Relaxed structures from a DFT study of Al on Ru's site in a stack of amorphous Al2O3 between Ru(0001) electrodes

They can include metastable forms and reference structures, such as a clean host or a free molecule. Learned potentials proposed many of the starting structures, and made any amorphous part.

A periodic cell (Al57O84Ru74), relaxed in r2SCAN:
215
Lattice="9.7515 0 0 0.3751 9.7442 0 0.039 -0.5959 27.3026" pbc="T T T"
Ru 3.353 0.396 0.026
Ru 8.582 1.691 0.011
Ru 1.444 2.348 0.039
Ru 4.022 2.944 0.015
Ru 9.362 4.254 0.01
Ru 0.343 6.826 0.031
Ru 2.959 7.542 0.001
Ru 5.533 8.194 0.043
Ru 5.961 1.021 0.058
Ru 2.159 4.983 0.05
Ru 8.186 3.195 2.048
Ru 6.329 5.15 2.034
Ru 7.079 7.747 2.05
Ru 2.563 9.054 2.048
Ru 7.458 0.592 2.082
Ru 0.317 1.23 2.052
Ru 2.944 1.907 2.11
Ru 5.566 2.57 2.084
Ru 1.048 3.835 2.129
Ru 3.694 4.487 2.103
Ru 8.951 5.797 2.09
Ru 1.818 6.457 2.08
Ru 4.432 7.078 2.071
Ru 9.704 8.387 2.06
Ru 5.194 9.684 2.067
Ru 3.309 0.383 4.214
Ru 5.953 1.042 4.203
Ru 8.58 1.682 4.197
Ru 1.457 2.317 4.247
Ru 4.074 2.985 4.207
Ru 6.698 3.634 4.227
Ru 9.312 4.287 4.213
Ru 2.203 4.926 4.233
Ru 4.832 5.578 4.201
Ru 7.445 6.232 4.208
Ru 0.302 6.882 4.224
Ru 2.951 7.548 4.197
Ru 5.572 8.177 4.216
Ru 8.209 8.832 4.216
Ru 1.073 9.475 4.226
Ru 4.809 -0.049 6.311
Ru 5.597 2.545 6.344
Ru 8.202 3.2 6.349
Ru 6.315 5.129 6.328
Ru 1.804 6.457 6.331
Ru 7.441 0.619 6.357
Ru 0.312 1.245 6.377
Ru 2.948 1.891 6.4
Ru 1.059 3.844 6.385
Ru 3.709 4.5 6.37
Ru 8.948 5.78 6.37
Ru 4.441 7.08 6.364
Ru 7.061 7.733 6.377
Ru 9.701 8.387 6.372
Ru 2.56 9.054 6.381
Ru 3.321 0.367 8.444
Ru 5.894 0.959 8.39
Ru 8.591 1.596 8.435
Ru 1.472 2.311 8.447
Ru 4.052 2.99 8.402
Ru 2.22 4.953 8.42
Ru 4.789 5.639 8.414
Ru 7.467 6.274 8.412
Ru 0.308 6.855 8.449
Ru 2.922 7.483 8.395
Ru 5.537 8.18 8.429
Ru 8.209 8.805 8.396
Ru 1.097 9.473 8.414
Al 6.739 3.61 8.549
Ru 9.371 4.329 8.462
O 4.771 -0.059 9.932
O 6.243 3.531 10.219
O 8.654 1.114 10.484
Al 2.68 4.008 10.666
Al 7.83 7.215 10.809
O 1.559 2.511 11.051
Al 9.527 2.491 11.101
O 8.913 4.189 11.114
O 7.285 8.8 11.348
Al 7.089 4.441 11.393
Al 5.253 -0.065 11.656
O 6.59 6.137 11.651
O 3.985 3.64 11.892
Al 7.882 0.484 11.975
O 1.862 5.046 11.953
O 9.09 6.776 12.149
Al 9.898 5.211 12.211
O 6.317 1.225 12.327
O 3.927 1.063 12.453
Al 2.341 1.808 12.468
O 9.116 1.954 12.778
Al 5.31 2.651 12.77
O 4.931 8.456 12.776
O 6.878 3.64 12.931
Al 5.689 6.853 13.017
O 1.617 0.364 13.197
Al 3.1 4.579 13.242
O 9.002 9.245 13.297
O 4.278 5.945 13.475
Al 3.29 -0.289 13.684
Al 8.746 7.579 13.736
O 2.355 2.936 13.794
O 9.46 4.498 13.799
Al 9.736 0.673 14.023
Al 8.166 3.207 14.164
O 7.043 7.211 14.224
O 4.843 3.184 14.43
O 2.331 5.254 14.746
O 9.995 7.005 14.892
O 3.27 8.176 14.944
O 8.534 1.637 15.104
Al 0.622 5.227 15.142
O 3.683 0.737 15.188
Al 3.626 6.401 15.197
Al 3.325 2.507 15.253
O 0.554 -0.136 15.555
O 7.346 4.021 15.6
O 5.267 5.952 15.827
Al 5.554 4.142 15.888
Al 6.643 7.307 16.007
Al 1.21 7.916 16.104
O 1.871 2.323 16.421
O 7.949 8.652 16.423
Al 3.849 9.204 16.376
Al 7.741 0.703 16.467
O 3.953 3.57 16.625
O 9.781 4.763 16.642
O 6.231 1.42 16.841
O 2.569 6.806 16.753
Al 0.886 0.987 16.872
O 5.304 8.354 16.879
Al 8.129 4.59 17.154
O 7.519 6.352 17.343
O 2.132 -0.183 17.593
O 0.46 8.012 17.722
O 9.081 1.187 17.752
Al 2.678 3.095 17.815
O 6.181 3.991 17.81
Al 8.517 7.675 18.114
Al 5.64 2.279 18.172
Al 2.98 6.257 18.349
Al 5.645 7.883 18.548
O 4.724 6.359 18.608
O 3.908 1.969 18.651
O 8.631 3.944 18.837
O 2.546 4.642 18.818
O 1.247 2.557 19.003
O 7.225 8.574 19.023
Al 1.534 8.747 18.981
Al 9.221 2.261 19.215
Al 5.629 4.99 19.165
O 6.625 1.669 19.613
O 2.55 7.428 19.577
O 4.908 8.915 19.74
O 9.044 6.797 19.77
Al 1.662 3.875 20.144
O 10.048 9.161 20.147
Al 8.514 5.135 20.234
O 6.75 5.858 20.179
Al 6.133 0.008 20.27
Al 3.422 1.465 20.267
O 5.027 3.834 20.276
O 2.247 0.154 20.478
Al 3.581 8.233 20.818
Al 6.259 2.871 20.939
O 9.418 1.822 21.037
Al 8.899 8.067 21.064
O 2.696 2.873 21.155
O 7.776 3.805 21.202
O 0.528 4.754 21.162
O 4.823 1.016 21.295
O 7.267 -0.429 21.573
Al 0.717 0.367 21.551
O 4.883 7.298 21.812
Al 6.302 6.215 21.856
O 7.963 6.778 22.292
O 2.592 8.063 22.316
Al 8.424 2.604 22.367
O 6.497 2.363 22.611
O 9.89 8.796 22.58
Al 2.65 2.719 22.89
O 1.648 1.27 23.015
Al 0.598 4.793 22.952
Al 5.03 0.934 23.065
O 5.956 5.055 23.141
Al 7.946 -0.166 23.336
Al 4.126 7.738 23.41
O 4.212 2.431 23.587
O 9.112 3.757 23.571
O 2.144 4.236 23.586
Al 1.452 7.765 23.647
O 3.783 -0.229 23.727
O 8.667 1.389 23.705
O 0.405 6.34 23.731
Al 5.659 3.443 23.89
O 6.289 0.207 23.969
Al 8.465 6.698 24.009
O 2.967 6.757 24.37
O 5.625 7.425 24.383
Al 2.279 0.401 24.453
O 8.277 8.303 24.665
Al 5.932 5.786 24.889
Al 8.56 2.678 25.005
Al 2.885 5.118 25.038
O 1.515 8.94 24.964
O 4.63 4.593 25.112
O 6.812 3.039 25.157
O 7.653 5.698 25.153
Al 6.552 8.732 25.209
O 2.814 1.35 25.819
Ru 1.119 8.854 27.221
Ru 6.729 3.019 27.278
Ru 4.823 4.945 27.297
Ru 7.541 5.663 27.287
Ru 8.268 8.274 27.286

A periodic cell (Al57O84Ru74), relaxed in r2SCAN:
215
Lattice="9.7515 0 0 0.3751 9.7442 0 0.039 -0.5959 27.3026" pbc="T T T"
Ru 3.332 0.331 0.029
Ru 8.561 1.626 0.013
Ru 1.424 2.288 0.041
Ru 4.009 2.884 0.019
Ru 9.345 4.193 0.014
Ru 2.139 4.921 0.045
Ru 0.323 6.765 0.037
Ru 2.939 7.482 0.004
Ru 5.518 8.131 0.04
Ru 5.941 0.957 0.066
Ru 8.164 3.125 2.05
Ru 6.31 5.081 2.036
Ru 7.437 0.522 2.088
Ru 0.295 1.162 2.051
Ru 2.923 1.837 2.112
Ru 5.547 2.502 2.09
Ru 1.029 3.768 2.13
Ru 3.676 4.422 2.1
Ru 8.931 5.732 2.095
Ru 1.799 6.39 2.081
Ru 4.413 7.012 2.067
Ru 7.061 7.682 2.052
Ru 9.683 8.321 2.067
Ru 2.542 8.986 2.052
Ru 5.171 9.617 2.072
Ru 3.286 0.307 4.22
Ru 5.935 0.961 4.205
Ru 8.558 1.603 4.197
Ru 1.432 2.242 4.243
Ru 4.046 2.914 4.202
Ru 6.676 3.565 4.231
Ru 9.29 4.221 4.208
Ru 2.186 4.857 4.232
Ru 4.812 5.509 4.202
Ru 7.422 6.157 4.216
Ru 0.277 6.809 4.232
Ru 2.937 7.476 4.207
Ru 5.551 8.096 4.212
Ru 8.181 8.759 4.232
Ru 1.051 9.402 4.233
Ru 4.791 -0.135 6.312
Ru 5.557 2.457 6.317
Ru 8.19 3.124 6.336
Ru 6.293 5.054 6.34
Ru 1.781 6.383 6.329
Ru 7.415 0.543 6.374
Ru 0.282 1.167 6.386
Ru 2.916 1.805 6.38
Ru 1.037 3.763 6.367
Ru 3.694 4.431 6.365
Ru 8.909 5.71 6.386
Ru 4.42 6.993 6.38
Ru 7.048 7.647 6.417
Ru 9.678 8.314 6.379
Ru 2.538 8.97 6.387
Ru 3.303 0.294 8.444
Ru 5.856 0.886 8.414
Ru 1.444 2.234 8.437
Ru 3.993 2.902 8.379
Ru 9.403 4.25 8.442
Ru 2.187 4.881 8.397
Ru 2.907 7.381 8.402
Ru 5.496 8.139 8.436
Ru 8.2 8.72 8.413
Ru 1.067 9.401 8.42
Ru 8.567 1.532 8.465
Al 6.708 3.358 8.46
Ru 4.763 5.506 8.466
Ru 7.438 6.148 8.486
Ru 0.293 6.796 8.454
O 6.405 4.488 9.8
O 4.726 -0.108 9.964
O 8.695 1.15 10.524
Al 2.721 4.036 10.647
Al 7.892 7.342 10.815
O 1.577 2.568 11.079
Al 9.545 2.557 11.096
O 8.922 4.26 11.109
Al 7.125 4.64 11.38
O 7.29 8.89 11.38
Al 5.252 -0.001 11.663
O 6.649 6.305 11.707
O 4.073 3.735 11.859
O 1.905 5.1 11.924
Al 7.888 0.556 11.992
O 9.148 6.861 12.149
Al 9.94 5.283 12.188
O 6.316 1.325 12.275
O 3.932 1.142 12.473
Al 2.332 1.857 12.491
O 9.119 2.043 12.796
Al 5.301 2.71 12.795
O 6.871 3.712 12.831
O 4.951 8.55 12.833
Al 5.719 6.958 13.059
O 1.619 0.43 13.236
Al 3.135 4.669 13.215
O 9.005 9.318 13.314
O 4.31 6.025 13.481
Al 3.296 -0.217 13.717
Al 8.776 7.644 13.744
O 2.413 3.02 13.781
O 9.477 4.576 13.773
Al 9.731 0.743 14.05
Al 8.18 3.273 14.122
O 7.077 7.284 14.251
O 4.888 3.232 14.452
O 2.346 5.331 14.716
O 10.018 7.071 14.901
O 3.26 8.243 14.976
O 8.52 1.704 15.105
Al 0.64 5.292 15.128
O 3.705 0.803 15.207
Al 3.641 6.461 15.21
Al 3.347 2.576 15.259
O 0.548 -0.072 15.575
O 7.362 4.094 15.557
O 5.287 6.012 15.831
Al 5.578 4.202 15.899
Al 6.669 7.363 16.023
Al 1.248 7.978 16.109
O 1.885 2.369 16.415
O 7.961 8.705 16.447
Al 3.873 9.273 16.4
Al 7.747 0.755 16.474
O 3.955 3.646 16.628
O 9.804 4.79 16.62
O 6.233 1.466 16.847
O 2.582 6.832 16.759
Al 0.897 1.042 16.894
O 5.316 8.402 16.891
Al 8.154 4.628 17.134
O 7.544 6.388 17.341
O 2.14 -0.142 17.6
O 0.479 8.047 17.724
O 9.083 1.231 17.756
Al 2.688 3.137 17.815
O 6.21 4.029 17.78
Al 8.536 7.711 18.12
Al 5.652 2.32 18.187
Al 2.989 6.28 18.352
O 3.91 1.986 18.631
O 4.737 6.382 18.606
Al 5.649 7.91 18.555
O 8.643 3.98 18.827
O 2.549 4.668 18.831
O 1.252 2.578 18.999
O 7.231 8.588 19.033
Al 1.546 8.776 18.989
Al 5.656 5.016 19.145
Al 9.216 2.293 19.223
O 6.65 1.682 19.609
O 2.561 7.453 19.575
O 4.911 8.941 19.747
O 9.052 6.815 19.773
Al 1.666 3.889 20.149
O 10.05 9.179 20.15
O 5.05 3.817 20.207
Al 8.52 5.154 20.238
O 6.755 5.87 20.187
Al 6.146 0.027 20.271
Al 3.429 1.479 20.253
O 2.251 0.171 20.479
Al 3.585 8.248 20.823
Al 6.262 2.877 20.938
O 9.427 1.839 21.039
Al 8.904 8.079 21.069
O 2.709 2.887 21.152
O 7.781 3.809 21.191
O 0.528 4.764 21.167
O 4.837 1.048 21.284
O 7.271 -0.418 21.576
Al 0.717 0.379 21.555
O 4.884 7.307 21.807
Al 6.304 6.227 21.864
O 7.964 6.783 22.295
O 2.589 8.064 22.311
Al 8.421 2.609 22.368
O 6.501 2.374 22.611
O 9.891 8.799 22.579
Al 2.651 2.719 22.887
O 1.648 1.272 23.014
Al 0.594 4.792 22.958
Al 5.031 0.936 23.06
O 5.946 5.057 23.136
Al 7.947 -0.167 23.341
Al 4.122 7.735 23.407
O 4.212 2.429 23.585
O 9.104 3.76 23.573
O 2.139 4.23 23.588
Al 1.45 7.757 23.643
O 3.781 -0.229 23.709
O 8.668 1.389 23.704
O 0.399 6.337 23.735
Al 5.657 3.445 23.896
O 6.286 0.205 23.964
Al 8.459 6.692 24.016
Al 2.276 0.39 24.446
O 2.966 6.743 24.357
O 5.621 7.425 24.379
O 8.27 8.298 24.665
Al 5.92 5.788 24.9
Al 8.556 2.676 25.007
Al 2.881 5.11 25.043
O 1.515 8.928 24.959
O 4.626 4.582 25.108
O 6.805 3.019 25.159
O 7.643 5.684 25.151
Al 6.546 8.732 25.209
O 2.811 1.313 25.828
Ru 1.101 8.794 27.225
Ru 6.709 2.958 27.28
Ru 4.808 4.887 27.299
Ru 7.522 5.605 27.29
Ru 8.248 8.21 27.294
